Relaxed structures: C2/m TaAs2(20-1) on Fddd SrN6(113)

6 cells of TaAs2(20-1) on 2 of SrN6(113), with [010] along [1-10]; the film is strained by −1.9% and −4.4% in the plane and +1.6% along its normal. The learned potential PET-MAD placed the film on the substrate, for up to three pairs of terminations. DFT then relaxed up to 6 Å on each side of the interface, with the rest of the substrate held and the rest of the film rigid, and the same atoms of each slab alone.

The interface (72 As, 144 N, 24 Sr and 36 Ta atoms), relaxed in r2SCAN+rVV10:
276
Lattice="6.5397 0 0 2.0088 19.9293 0 0 0 46.08" pbc="T T F"
N 6.756 3.178 7.12
N 4.49 13.143 7.12
N 4.547 2.388 7.195
N 5.663 2.799 7.162
N 2.282 12.352 7.195
N 3.397 12.764 7.162
N 7.03 7.756 7.433
N 4.764 17.721 7.433
N 3.611 7.784 7.55
N 7.885 17.748 7.55
Sr 2.026 9.799 7.853
Sr 6.3 19.763 7.853
N 3.911 6.765 8.017
N 8.185 16.73 8.017
N 0.726 6.812 8.072
N 5 16.777 8.072
Sr 2.471 3.728 8.426
Sr 6.745 13.692 8.426
N 4.214 5.72 8.482
N 1.948 15.685 8.482
N 2.081 1.017 8.562
N 6.355 10.981 8.562
N 0.951 5.865 8.74
N 5.226 15.829 8.74
N 0.987 0.726 8.851
N 5.261 10.691 8.851
N 6.433 0.471 9.172
N 4.167 10.435 9.172
N 1.643 8.819 10.237
N 5.918 18.783 10.237
N 7.092 8.447 10.44
N 4.827 18.412 10.44
N 4.099 3.245 10.464
N 0.849 3.28 10.522
N 1.834 13.209 10.464
N 5.123 13.245 10.522
N 6.004 8.061 10.616
N 3.739 18.026 10.616
Sr 5.726 5.382 10.707
Sr 3.461 15.346 10.707
N 1.081 2.347 11.186
N 4.338 2.351 11.181
N 2.072 12.316 11.181
N 5.355 12.312 11.186
Sr 3.859 9.281 11.627
Sr 8.133 19.246 11.627
N 3.517 6.592 11.734
N 7.792 16.557 11.734
N 1.312 1.39 11.819
N 5.586 11.354 11.819
N 4.581 1.479 11.92
N 2.316 11.444 11.92
N 2.429 6.24 11.981
N 6.703 16.204 11.981
N 1.332 5.903 12.243
N 5.606 15.868 12.243
N 5.371 4.381 13.291
N 3.106 14.346 13.291
N 4.274 4.045 13.553
N 2.009 14.009 13.553
N 2.162 8.852 13.658
N 5.431 8.872 13.687
N 3.166 18.837 13.687
N 6.436 18.816 13.658
N 3.177 3.689 13.788
N 7.451 13.654 13.788
Sr 2.849 1.006 13.947
Sr 7.124 10.97 13.947
N 2.429 7.93 14.34
N 5.699 7.931 14.341
N 3.433 17.895 14.341
N 6.703 17.895 14.34
Sr 1.004 4.891 14.733
Sr 5.279 14.855 14.733
N 0.677 2.208 14.893
N 4.951 12.172 14.893
N 2.697 6.989 14.994
N 5.967 7.009 15.022
N 3.701 16.974 15.022
N 6.971 16.953 14.994
N 6.119 1.851 15.127
N 3.854 11.816 15.127
N 5.022 1.515 15.389
N 2.757 11.48 15.389
N 6.796 9.958 16.437
N 4.531 19.922 16.437
N 5.699 9.621 16.699
N 3.433 19.586 16.699
N 2.582 4.484 16.832
N 5.852 4.464 16.804
N 3.586 14.428 16.804
N 6.856 14.449 16.832
N 4.602 9.265 16.933
N 2.336 19.23 16.933
Sr 4.274 6.582 17.093
Sr 2.009 16.547 17.093
N 2.849 3.543 17.486
N 6.119 3.542 17.485
N 3.854 13.507 17.485
N 7.124 13.507 17.486
Sr 4.695 0.503 17.879
Sr 2.429 10.467 17.879
N 2.102 7.784 18.038
N 6.376 17.749 18.038
N 6.387 2.601 18.139
N 4.121 12.565 18.139
N 3.117 2.621 18.168
N 7.391 12.586 18.168
N 1.004 7.428 18.273
N 5.279 17.393 18.273
N 6.447 7.092 18.535
N 4.181 17.056 18.535
N 3.947 5.57 19.583
N 1.681 15.534 19.583
N 2.859 5.242 19.868
N 7.238 9.971 19.899
N 7.131 15.208 19.858
N 2.997 0.115 19.978
N 6.266 0.116 20.008
N 3.99 10.129 19.957
N 1.768 4.897 20.131
N 6.041 14.86 20.109
Sr 1.409 2.221 20.239
Sr 5.747 12.171 20.19
N 4.248 9.124 20.5
N 0.994 9.072 20.586
N 5.305 19.117 20.631
N 2.014 19.126 20.681
Sr 3.862 16.083 21.039
Sr 6.129 6.073 21.104
N 4.502 8.135 21.069
N 3.618 13.41 21.074
N 5.724 3.376 21.196
N 1.29 8.148 21.245
N 2.545 12.978 21.25
N 5.605 18.174 21.254
N 2.291 18.23 21.382
N 4.646 3.032 21.488
N 1.473 12.558 21.46
N 3.562 2.704 21.798
N 5.583 11.065 22.605
N 0.977 1.294 22.809
N 4.502 10.776 22.935
N 6.441 0.883 23.018
N 2.175 15.707 23.073
N 5.368 0.457 23.203
N 4.446 5.431 23.215
N 3.417 10.457 23.243
N 5.38 15.701 23.152
N 1.187 5.76 23.287
Sr 3.013 7.827 23.25
Sr 7.065 17.647 23.41
N 2.516 14.699 23.589
N 5.794 14.669 23.556
N 5.436 8.022 23.863
Sr 1.228 11.673 23.948
N 6.452 8.562 23.971
N 6.198 13.666 23.969
Sr 3.192 1.473 24.108
N 0.954 9.095 24.104
N 2.872 13.701 24.067
N 4.678 18.768 24.15
N 4.891 5.245 24.286
N 1.58 5.373 24.32
N 3.603 18.558 24.555
N 2.553 18.368 25.053
N 2.052 4.99 25.322
N 5.368 5.053 25.332
As 7.208 16.483 26.745
As 5.256 0.437 26.794
As 0.447 2.986 26.81
As 3.721 3.011 26.844
As 3.74 7.133 26.848
As 2.222 9.903 26.844
As 5.486 9.919 26.811
As 4.043 16.447 26.784
As 2.025 0.476 26.906
As 2.218 13.658 26.926
As 7.018 7.102 27.004
As 5.499 13.69 26.964
Ta 2.096 5.067 27.506
Ta 5.36 5.08 27.492
Ta 2.388 18.44 27.548
Ta 3.881 11.797 27.729
Ta 7.145 11.797 27.748
Ta 5.652 18.439 27.665
Ta 5.345 2.348 28.809
Ta 2.071 2.359 28.833
Ta 3.834 9.049 28.801
Ta 7.101 9.061 28.816
Ta 2.334 15.712 28.75
Ta 5.613 15.704 28.81
As 2.184 7.06 29.247
As 5.429 7.063 29.259
As 0.418 0.415 29.373
As 3.696 0.433 29.401
As 3.943 13.783 29.388
As 7.23 13.78 29.391
As 0.455 4.312 29.574
As 3.735 4.314 29.579
As 3.983 17.641 29.604
As 7.282 17.643 29.606
As 2.231 10.982 29.666
As 5.491 10.989 29.668
As 2.092 2.634 31.512
As 5.363 2.635 31.505
As 3.853 9.265 31.509
As 7.123 9.265 31.513
As 2.347 15.933 31.496
As 5.616 15.931 31.508
As 2.149 6.499 31.73
As 5.419 6.499 31.73
As 3.909 13.142 31.73
As 7.179 13.142 31.73
As 2.398 19.785 31.73
As 5.668 19.785 31.73
Ta 0.49 4.568 32.356
Ta 3.76 4.568 32.356
Ta 2.249 11.211 32.356
Ta 5.519 11.211 32.356
Ta 4.009 17.855 32.356
Ta 7.279 17.855 32.356
Ta 0.439 1.827 33.484
Ta 3.709 1.827 33.484
Ta 2.199 8.47 33.484
Ta 5.469 8.47 33.484
Ta 3.959 15.114 33.484
Ta 7.228 15.114 33.484
As 3.81 6.538 34.109
As 7.08 6.538 34.109
As 2.299 13.181 34.109
As 5.569 13.181 34.109
As 4.059 19.825 34.109
As 7.329 19.825 34.109
As 2.106 3.759 34.338
As 5.376 3.759 34.338
As 3.866 10.402 34.338
As 7.135 10.402 34.338
As 2.355 17.045 34.338
As 5.625 17.045 34.338
As 0.458 2.071 36.178
As 3.728 2.071 36.178
As 2.217 8.714 36.178
As 5.487 8.714 36.178
As 3.977 15.357 36.178
As 7.247 15.357 36.178
As 3.775 5.927 36.423
As 7.045 5.927 36.423
As 2.264 12.57 36.423
As 5.534 12.57 36.423
As 4.024 19.213 36.423
As 7.294 19.213 36.423
Ta 2.123 4.011 37.064
Ta 5.393 4.011 37.064
Ta 3.883 10.654 37.064
Ta 7.153 10.654 37.064
Ta 2.373 17.297 37.064
Ta 5.643 17.297 37.064
Ta 2.073 1.253 38.124
Ta 5.343 1.253 38.124
Ta 3.832 7.896 38.124
Ta 7.102 7.896 38.124
Ta 2.322 14.539 38.124
Ta 5.592 14.539 38.124
As 2.191 6.006 38.876
As 5.461 6.006 38.876
As 3.95 12.649 38.876
As 7.22 12.649 38.876
As 2.44 19.292 38.876
As 5.71 19.292 38.876
As 0.473 3.148 39.086
As 3.743 3.148 39.086
As 2.232 9.791 39.086
As 5.502 9.791 39.086
As 3.992 16.434 39.086
As 7.262 16.434 39.086

The strained slab of C2/m TaAs2(20-1) alone (72 As and 36 Ta atoms), relaxed in r2SCAN+rVV10:
108
Lattice="6.5397 0 0 2.0088 19.9293 0 0 0 25.6" pbc="T T F"
As 2.098 0.336 6.723
As 5.368 0.336 6.723
As 0.545 3.145 6.67
As 3.815 3.145 6.67
As 3.857 6.979 6.723
As 7.127 6.979 6.723
As 2.305 9.789 6.67
As 5.575 9.789 6.67
As 2.347 13.622 6.723
As 5.617 13.622 6.722
As 4.065 16.431 6.67
As 7.334 16.431 6.67
Ta 2.208 5.089 7.559
Ta 5.478 5.089 7.559
Ta 3.967 11.733 7.559
Ta 7.237 11.733 7.559
Ta 2.457 18.376 7.559
Ta 5.727 18.376 7.559
Ta 2.166 2.324 8.669
Ta 5.436 2.324 8.669
Ta 3.925 8.967 8.669
Ta 7.195 8.967 8.669
Ta 2.415 15.61 8.669
Ta 5.685 15.61 8.669
As 0.509 0.398 9.258
As 3.779 0.398 9.258
As 2.269 7.041 9.258
As 5.539 7.041 9.258
As 4.028 13.684 9.258
As 7.298 13.684 9.258
As 0.557 4.263 9.514
As 3.827 4.263 9.514
As 2.316 10.906 9.514
As 5.586 10.906 9.514
As 4.076 17.549 9.514
As 7.346 17.549 9.514
As 2.184 2.575 11.388
As 5.454 2.575 11.388
As 3.943 9.218 11.388
As 7.213 9.218 11.388
As 2.433 15.861 11.388
As 5.703 15.861 11.388
As 2.238 6.435 11.616
As 5.508 6.435 11.616
As 3.997 13.078 11.616
As 7.267 13.078 11.616
As 2.487 19.721 11.616
As 5.757 19.721 11.616
Ta 0.578 4.505 12.242
Ta 3.848 4.505 12.242
Ta 2.338 11.148 12.242
Ta 5.608 11.148 12.242
Ta 4.097 17.791 12.242
Ta 7.367 17.791 12.242
Ta 0.528 1.764 13.37
Ta 3.798 1.764 13.37
Ta 2.288 8.407 13.37
Ta 5.558 8.407 13.37
Ta 4.047 15.05 13.37
Ta 7.317 15.05 13.37
As 3.898 6.475 13.995
As 7.168 6.475 13.995
As 2.388 13.118 13.995
As 5.658 13.118 13.995
As 4.147 19.761 13.995
As 7.417 19.761 13.995
As 2.195 3.695 14.225
As 5.464 3.695 14.225
As 3.954 10.338 14.225
As 7.224 10.338 14.225
As 2.444 16.981 14.225
As 5.714 16.981 14.225
As 0.546 2.008 16.065
As 3.816 2.008 16.065
As 2.306 8.651 16.065
As 5.576 8.651 16.065
As 4.066 15.294 16.065
As 7.335 15.294 16.065
As 0.593 5.863 16.309
As 3.863 5.863 16.309
As 2.353 12.506 16.309
As 5.623 12.506 16.309
As 4.112 19.149 16.309
As 7.382 19.149 16.309
Ta 2.212 3.947 16.95
Ta 5.482 3.947 16.95
Ta 3.971 10.59 16.95
Ta 7.241 10.59 16.95
Ta 2.461 17.233 16.95
Ta 5.731 17.233 16.95
Ta 2.161 1.189 18.011
Ta 5.431 1.189 18.011
Ta 3.921 7.832 18.011
Ta 7.191 7.832 18.011
Ta 2.411 14.476 18.011
Ta 5.681 14.476 18.011
As 2.279 5.942 18.762
As 5.549 5.942 18.762
As 4.039 12.585 18.762
As 7.309 12.585 18.762
As 2.529 19.228 18.762
As 5.798 19.228 18.762
As 0.561 3.085 18.972
As 3.831 3.085 18.972
As 2.321 9.728 18.972
As 5.591 9.728 18.972
As 4.08 16.371 18.972
As 7.35 16.371 18.972
